Relaxed crystal structures

BaRu2P2 (I4/mmm), relaxed in r2SCAN:
{"group": "I4/mmm", "cell": {"a": 4.035, "c": 12.237}, "sites": [["Ba", "2a", 0, 0, 0], ["Ru", "4d", 0, 0.5, 0.25], ["P", "4e", 0, 0, 0.3423]]}
